Relaxed structures from a DFT study of CN adsorbed on Mo(321)

They can include metastable forms and reference structures, such as a clean host or a free molecule. Learned potentials proposed many of the starting structures, and made any amorphous part.

A slab (CMo66N), relaxed in rev-vdW-DF2 with the first 30 atoms held:
68
Lattice="9.9571 0 0 -1.9914 11.1768 0 0 0 22.5" pbc="T T F"
Mo 0 0 6
Mo 7.966 1.863 6
Mo 5.974 3.726 6
Mo 3.983 5.588 6
Mo 1.991 7.451 6
Mo 0 9.314 6
Mo 2.987 0.532 6.841
Mo 0.996 2.395 6.841
Mo 8.961 4.258 6.841
Mo 6.97 6.121 6.841
Mo 4.978 7.983 6.841
Mo 2.987 9.846 6.841
Mo 5.974 1.065 7.683
Mo 3.983 2.927 7.683
Mo 1.991 4.79 7.683
Mo 0 6.653 7.683
Mo 7.966 8.516 7.683
Mo 5.974 10.379 7.683
Mo 8.961 1.597 8.525
Mo 6.97 3.46 8.525
Mo 4.978 5.322 8.525
Mo 2.987 7.185 8.525
Mo 0.996 9.048 8.525
Mo -0.996 10.911 8.525
Mo 3.983 0.266 9.366
Mo 1.991 2.129 9.366
Mo 0 3.992 9.366
Mo 7.966 5.854 9.366
Mo 5.974 7.717 9.366
Mo 3.983 9.58 9.366
Mo 6.994 0.788 10.22
Mo 5.004 2.654 10.216
Mo 3.004 4.522 10.217
Mo 1.008 6.381 10.182
Mo -0.977 8.24 10.223
Mo 6.99 10.11 10.216
Mo 0.038 1.304 11.074
Mo 8.011 3.172 11.079
Mo 6.016 5.046 11.085
Mo 4.025 6.883 11.065
Mo 2.026 8.753 11.07
Mo 0.036 10.619 11.066
Mo 3.028 1.821 11.896
Mo 1.023 3.699 11.904
Mo -0.961 5.585 11.911
Mo 7.022 7.444 11.898
Mo 5.012 9.268 11.921
Mo 3.03 11.153 11.906
Mo 1.987 6.123 12.708
Mo 7.991 0.516 12.771
Mo 6.021 2.377 12.782
Mo 4.061 4.194 12.767
Mo 0.023 7.981 12.761
Mo 7.98 9.85 12.778
Mo 0.978 1.054 13.492
Mo 8.986 2.967 13.499
Mo 6.964 4.812 13.495
Mo 2.96 8.587 13.503
Mo 0.966 10.401 13.489
Mo 4.842 6.62 13.603
Mo 3.951 1.556 14.235
Mo 2.062 3.463 14.197
Mo 7.916 7.154 14.236
Mo 5.934 9.016 14.223
Mo 3.967 10.891 14.23
Mo -0.101 5.41 14.299
C 3.182 5.845 14.542
N 1.96 5.482 14.886

A slab (CMo66N), relaxed in rev-vdW-DF2 with the first 30 atoms held:
68
Lattice="9.9571 0 0 -1.9914 11.1768 0 0 0 22.5" pbc="T T F"
Mo 0 0 6
Mo 7.966 1.863 6
Mo 5.974 3.726 6
Mo 3.983 5.588 6
Mo 1.991 7.451 6
Mo 0 9.314 6
Mo 2.987 0.532 6.841
Mo 0.996 2.395 6.841
Mo 8.961 4.258 6.841
Mo 6.97 6.121 6.841
Mo 4.978 7.983 6.841
Mo 2.987 9.846 6.841
Mo 5.974 1.065 7.683
Mo 3.983 2.927 7.683
Mo 1.991 4.79 7.683
Mo 0 6.653 7.683
Mo 7.966 8.516 7.683
Mo 5.974 10.379 7.683
Mo 8.961 1.597 8.525
Mo 6.97 3.46 8.525
Mo 4.978 5.322 8.525
Mo 2.987 7.185 8.525
Mo 0.996 9.048 8.525
Mo -0.996 10.911 8.525
Mo 3.983 0.266 9.366
Mo 1.991 2.129 9.366
Mo 0 3.992 9.366
Mo 7.966 5.854 9.366
Mo 5.974 7.717 9.366
Mo 3.983 9.58 9.366
Mo 6.988 0.792 10.209
Mo 4.997 2.643 10.227
Mo 3.009 4.515 10.211
Mo 1.023 6.381 10.215
Mo -0.971 8.241 10.216
Mo 6.987 10.096 10.204
Mo 0.029 10.62 11.036
Mo 0.04 1.305 11.071
Mo 8 3.175 11.065
Mo 6.009 5.021 11.069
Mo 4.021 6.9 11.078
Mo 2.034 8.758 11.092
Mo 3.005 1.833 11.918
Mo 1.039 3.712 11.899
Mo -0.96 5.556 11.898
Mo 7.008 7.416 11.903
Mo 5.023 9.297 11.927
Mo 3.029 11.155 11.926
Mo 8.047 0.541 12.736
Mo 0.022 7.956 12.747
Mo 5.984 2.356 12.804
Mo 4.009 4.243 12.772
Mo 2.017 6.106 12.772
Mo 8.011 9.825 12.752
Mo 0.964 1.116 13.473
Mo 8.925 2.96 13.491
Mo 6.925 4.787 13.491
Mo 4.974 6.662 13.491
Mo 0.921 10.377 13.485
Mo 2.99 8.466 13.6
Mo 1.99 3.465 14.245
Mo -0.031 5.287 14.214
Mo 7.957 7.145 14.205
Mo 6.008 9.058 14.223
Mo 4.076 10.901 14.227
Mo 3.902 1.664 14.304
C 2.379 9.789 15.075
N 2.096 11.027 15.322

A slab (CMo66N), relaxed in rev-vdW-DF2 with the first 30 atoms held:
68
Lattice="9.9571 0 0 -1.9914 11.1768 0 0 0 22.5" pbc="T T F"
Mo 0 0 6
Mo 7.966 1.863 6
Mo 5.974 3.726 6
Mo 3.983 5.588 6
Mo 1.991 7.451 6
Mo 0 9.314 6
Mo 2.987 0.532 6.841
Mo 0.996 2.395 6.841
Mo 8.961 4.258 6.841
Mo 6.97 6.121 6.841
Mo 4.978 7.983 6.841
Mo 2.987 9.846 6.841
Mo 5.974 1.065 7.683
Mo 3.983 2.927 7.683
Mo 1.991 4.79 7.683
Mo 0 6.653 7.683
Mo 7.966 8.516 7.683
Mo 5.974 10.379 7.683
Mo 8.961 1.597 8.525
Mo 6.97 3.46 8.525
Mo 4.978 5.322 8.525
Mo 2.987 7.185 8.525
Mo 0.996 9.048 8.525
Mo -0.996 10.911 8.525
Mo 3.983 0.266 9.366
Mo 1.991 2.129 9.366
Mo 0 3.992 9.366
Mo 7.966 5.854 9.366
Mo 5.974 7.717 9.366
Mo 3.983 9.58 9.366
Mo 6.992 0.791 10.217
Mo 4.996 2.657 10.22
Mo 2.993 4.514 10.178
Mo 1.017 6.38 10.226
Mo -0.976 8.247 10.213
Mo 6.988 10.1 10.215
Mo 0.043 1.301 11.07
Mo 8.012 3.175 11.067
Mo 6.021 5.03 11.069
Mo 4.026 6.888 11.09
Mo 2.036 8.757 11.071
Mo 0.04 10.613 11.077
Mo 3.026 1.843 11.904
Mo 1.037 3.71 11.903
Mo -0.943 5.566 11.887
Mo 7.004 7.409 11.925
Mo 5.015 9.294 11.909
Mo 3.017 11.153 11.923
Mo 3.976 4.258 12.698
Mo 8.009 0.515 12.776
Mo 6.057 2.344 12.778
Mo 2.006 6.118 12.761
Mo 0.018 7.985 12.783
Mo 7.984 9.831 12.767
Mo 1.011 1.081 13.497
Mo 8.963 2.934 13.48
Mo 6.919 4.762 13.532
Mo 2.962 8.523 13.499
Mo 0.942 10.369 13.483
Mo 4.935 6.727 13.593
Mo 1.893 3.446 14.249
Mo -0.049 5.29 14.207
Mo 7.975 7.173 14.22
Mo 5.962 9.037 14.235
Mo 3.947 10.874 14.224
Mo 4.032 1.733 14.259
C 4.873 3.578 14.623
N 5.07 4.878 14.59
